Relaxed structures: Cmcm BaZnOS(010) on Cmcm AgCuS(010)

4 cells of BaZnOS(010) on 3 of AgCuS(010), with [100] along [001]; the film is strained by +3.2% and −3.2% in the plane and −0.5% along its normal. The learned potential PET-MAD placed the film on the substrate, for up to three pairs of terminations. DFT then relaxed up to 6 Å on each side of the interface, with the rest of the substrate held and the rest of the film rigid, and the same atoms of each slab alone.

The interface (42 Ag, 24 Ba, 42 Cu, 24 O, 66 S and 24 Zn atoms), relaxed in r2SCAN+rVV10:
222
Lattice="0 8.1124 0 -11.8018 0 0 0 0 56" pbc="T T F"
S -11.789 6.081 7.077
S -7.855 6.081 7.077
S -3.921 6.081 7.077
Cu -9.822 6.078 8.134
Cu -5.888 6.078 8.134
Cu -1.954 6.078 8.134
Ag -11.788 4.114 8.497
Ag -7.854 4.114 8.497
Ag -3.92 4.114 8.497
Ag -11.794 8.044 8.502
Ag -7.86 8.044 8.502
Ag -3.926 8.044 8.502
Cu -9.829 2.011 9.028
Cu -5.895 2.011 9.028
Cu -1.961 2.011 9.028
S -11.797 2.028 9.783
S -7.863 2.028 9.783
S -3.929 2.028 9.783
S -9.827 6.084 10.478
S -5.893 6.084 10.478
S -1.959 6.084 10.478
Cu -11.794 6.078 11.558
Cu -7.86 6.078 11.558
Cu -3.926 6.078 11.558
Ag -9.828 4.082 11.88
Ag -5.894 4.082 11.88
Ag -1.96 4.082 11.88
Ag -9.835 8.078 11.895
Ag -5.902 8.078 11.895
Ag -1.968 8.078 11.895
Cu -7.869 2.024 12.106
Cu -3.935 2.024 12.106
Cu -0.001 2.024 12.106
S -9.835 2.028 13.199
S -5.901 2.028 13.199
S -1.967 2.028 13.199
S -7.868 6.084 13.836
S -3.934 6.084 13.836
S 0 6.084 13.836
Cu -9.835 6.084 14.921
Cu -5.901 6.084 14.921
Cu -1.967 6.084 14.921
Ag -7.868 0 15.197
Ag -3.934 0 15.197
Ag 0 0 15.197
Ag -7.868 4.056 15.197
Ag -3.934 4.056 15.197
Ag 0 4.056 15.197
Cu -9.835 2.028 15.473
Cu -5.901 2.028 15.473
Cu -1.967 2.028 15.473
S -7.868 2.028 16.558
S -3.934 2.028 16.558
S 0 2.028 16.558
S -9.835 6.084 17.195
S -5.901 6.084 17.195
S -1.967 6.084 17.195
Cu -7.868 6.084 18.28
Cu -3.934 6.084 18.28
Cu 0 6.084 18.28
Ag -9.835 0 18.556
Ag -5.901 0 18.556
Ag -1.967 0 18.556
Ag -9.835 4.056 18.556
Ag -5.901 4.056 18.556
Ag -1.967 4.056 18.556
Cu -7.868 2.028 18.832
Cu -3.934 2.028 18.832
Cu 0 2.028 18.832
S -9.835 2.028 19.917
S -5.901 2.028 19.917
S -1.967 2.028 19.917
S -7.868 6.084 20.554
S -3.934 6.084 20.554
S 0 6.084 20.554
Cu -9.835 6.084 21.639
Cu -5.901 6.084 21.639
Cu -1.967 6.084 21.639
Ag -7.868 0 21.915
Ag -3.934 0 21.915
Ag 0 0 21.915
Ag -7.868 4.056 21.915
Ag -3.934 4.056 21.915
Ag 0 4.056 21.915
Cu -9.835 2.028 22.191
Cu -5.901 2.028 22.191
Cu -1.967 2.028 22.191
S -7.868 2.028 23.277
S -3.934 2.028 23.277
S 0 2.028 23.277
S -9.835 6.084 23.913
S -5.901 6.084 23.913
S -1.967 6.084 23.913
Ag -9.603 3.888 24.781
Cu -11.796 5.861 24.899
Ag -2.079 3.899 25.063
Cu -3.908 5.955 25.146
Cu -7.858 6.073 25.114
Ag -5.958 4.009 25.275
Ag -5.849 8.044 25.344
Ag -9.946 8.051 25.323
Cu -0.12 1.966 25.53
Ag -2.001 7.932 25.524
Cu -7.818 1.917 25.559
Cu -3.984 1.972 25.562
S -9.878 2.121 26.4
S -2.022 1.962 26.647
S -5.919 1.965 26.69
S -0.069 5.465 27.155
S -4.319 5.72 27.401
Cu -2.187 5.666 27.536
S -7.74 5.988 27.471
Cu -9.804 5.434 27.826
Ag -9.166 8.082 28.118
Ag -0.137 7.547 28.383
Cu -9.831 2.597 28.588
Ag -3.836 3.659 28.598
Ag -4.039 7.777 28.567
Cu -1.886 1.619 28.945
Cu -5.968 1.682 28.983
Ag -7.655 4.065 29.033
Ag -0.39 3.973 29.066
Cu -6.952 7.078 29.226
S -11.514 1.482 29.542
S -8.115 1.644 29.708
S -3.891 1.626 29.971
S -6.545 7.517 31.332
S -6.533 3.758 31.394
S -0.958 7.468 31.362
S -0.908 3.674 31.49
Ba -9.683 7.689 32.245
Ba -9.637 3.535 32.328
Zn -0.833 1.472 32.383
Zn -6.682 1.591 32.35
Ba -3.743 3.584 32.603
Zn -6.656 5.637 32.594
Zn -0.857 5.632 32.613
Ba -3.735 7.644 32.575
O -11.084 1.509 33.617
O -8.207 1.533 33.605
O -8.229 5.658 33.719
O -5.243 1.546 33.766
O -2.279 1.539 33.791
O -11.105 5.618 33.773
O -5.242 5.655 33.945
O -2.293 5.599 33.951
Zn -9.648 1.529 34.956
Zn -9.65 5.631 35.034
Zn -3.763 1.544 35.089
Ba -6.713 3.58 35.092
Ba -0.787 3.561 35.087
Ba -0.786 7.64 35.11
Ba -6.723 7.669 35.104
Zn -3.764 5.623 35.207
S -9.642 3.551 36.179
S -9.649 7.665 36.229
S -3.764 3.55 36.283
S -3.758 7.674 36.307
S -6.704 1.557 37.67
S -0.803 1.557 37.67
S -6.704 5.613 37.67
S -0.803 5.613 37.67
Ba -9.654 1.555 38.808
Ba -3.753 1.555 38.808
Ba -9.654 5.611 38.808
Ba -3.753 5.611 38.808
Zn -6.702 3.585 38.858
Zn -0.801 3.585 38.858
Zn -6.702 7.641 38.858
Zn -0.801 7.641 38.858
O -11.126 3.586 40.145
O -5.225 3.586 40.145
O -11.126 7.642 40.145
O -5.225 7.642 40.145
O -8.173 3.577 40.152
O -2.272 3.577 40.152
O -8.173 7.634 40.152
O -2.272 7.634 40.152
Zn -9.652 3.584 41.436
Zn -3.751 3.584 41.436
Zn -9.652 7.64 41.436
Zn -3.751 7.64 41.436
Ba -6.702 1.554 41.486
Ba -0.801 1.554 41.486
Ba -6.702 5.61 41.486
Ba -0.801 5.61 41.486
S -9.654 1.557 42.624
S -3.753 1.557 42.624
S -9.654 5.613 42.624
S -3.753 5.613 42.624
S -6.704 3.585 44.057
S -0.803 3.585 44.057
S -6.704 7.641 44.057
S -0.803 7.641 44.057
Zn -6.709 1.557 45.214
Zn -0.808 1.557 45.214
Ba -9.656 3.588 45.215
Ba -3.755 3.588 45.215
Zn -6.709 5.614 45.214
Zn -0.808 5.614 45.214
Ba -9.656 7.644 45.215
Ba -3.755 7.644 45.215
O -11.161 1.556 46.533
O -8.166 1.553 46.517
O -5.26 1.556 46.533
O -2.265 1.553 46.517
O -11.161 5.612 46.533
O -8.166 5.609 46.517
O -5.26 5.612 46.533
O -2.265 5.609 46.517
Zn -9.657 1.556 47.834
Zn -3.756 1.556 47.834
Ba -6.707 3.581 47.779
Ba -0.806 3.581 47.779
Zn -9.657 5.613 47.834
Zn -3.756 5.613 47.834
Ba -6.707 7.637 47.779
Ba -0.806 7.637 47.779
S -9.658 3.586 48.968
S -3.757 3.586 48.968
S -9.658 7.642 48.968
S -3.757 7.642 48.968

The strained slab of Cmcm BaZnOS(010) alone (24 Ba, 24 O, 24 S and 24 Zn atoms), relaxed in r2SCAN+rVV10:
96
Lattice="0 8.1124 0 -11.8018 0 0 0 0 30.72" pbc="T T F"
S -6.705 3.584 6.548
S -0.802 3.583 6.55
S -6.704 7.64 6.55
S -0.804 7.64 6.548
Zn -6.704 1.556 7.673
Zn -0.803 1.555 7.673
Ba -9.654 3.583 7.73
Ba -3.754 3.583 7.729
Zn -6.704 5.611 7.673
Zn -0.804 5.612 7.673
Ba -9.655 7.639 7.729
Ba -3.753 7.639 7.73
O -11.103 1.553 8.986
O -8.206 1.556 8.985
O -5.202 1.556 8.985
O -2.305 1.555 8.986
O -11.104 5.612 8.986
O -8.207 5.611 8.985
O -5.204 5.61 8.987
O -2.306 5.612 8.985
Zn -9.654 1.555 10.303
Zn -3.753 1.556 10.303
Ba -6.704 3.583 10.29
Ba -0.803 3.584 10.288
Zn -9.655 5.612 10.303
Zn -3.754 5.611 10.303
Ba -6.704 7.639 10.288
Ba -0.803 7.64 10.29
S -9.655 3.583 11.463
S -3.753 3.583 11.464
S -9.653 7.639 11.464
S -3.753 7.64 11.463
S -6.702 1.556 12.87
S -0.801 1.556 12.87
S -6.702 5.612 12.87
S -0.801 5.612 12.87
Ba -9.652 1.554 14.008
Ba -3.751 1.554 14.008
Ba -9.652 5.61 14.008
Ba -3.751 5.61 14.008
Zn -6.7 3.584 14.058
Zn -0.799 3.584 14.058
Zn -6.7 7.64 14.058
Zn -0.799 7.64 14.058
O -11.124 3.585 15.345
O -5.224 3.585 15.345
O -11.124 7.641 15.345
O -5.224 7.641 15.345
O -8.171 3.577 15.352
O -2.271 3.577 15.352
O -8.171 7.633 15.352
O -2.271 7.633 15.352
Zn -9.65 3.583 16.636
Zn -3.749 3.583 16.636
Zn -9.65 7.639 16.636
Zn -3.749 7.639 16.636
Ba -6.7 1.553 16.687
Ba -0.799 1.553 16.687
Ba -6.7 5.609 16.687
Ba -0.799 5.609 16.687
S -9.652 1.556 17.825
S -3.751 1.556 17.825
S -9.652 5.612 17.825
S -3.751 5.612 17.825
S -6.702 3.584 19.257
S -0.801 3.584 19.257
S -6.702 7.64 19.257
S -0.801 7.64 19.257
Zn -6.707 1.556 20.414
Zn -0.806 1.556 20.414
Ba -9.654 3.587 20.415
Ba -3.753 3.587 20.415
Zn -6.707 5.613 20.414
Zn -0.806 5.613 20.414
Ba -9.654 7.643 20.415
Ba -3.753 7.643 20.415
O -11.159 1.555 21.733
O -8.165 1.552 21.718
O -5.258 1.555 21.733
O -2.264 1.552 21.718
O -11.159 5.611 21.733
O -8.165 5.608 21.718
O -5.258 5.611 21.733
O -2.264 5.608 21.718
Zn -9.655 1.556 23.035
Zn -3.754 1.556 23.035
Ba -6.705 3.58 22.979
Ba -0.804 3.58 22.979
Zn -9.655 5.612 23.035
Zn -3.754 5.612 23.035
Ba -6.705 7.636 22.979
Ba -0.804 7.636 22.979
S -9.656 3.585 24.168
S -3.755 3.585 24.168
S -9.656 7.641 24.168
S -3.755 7.641 24.168
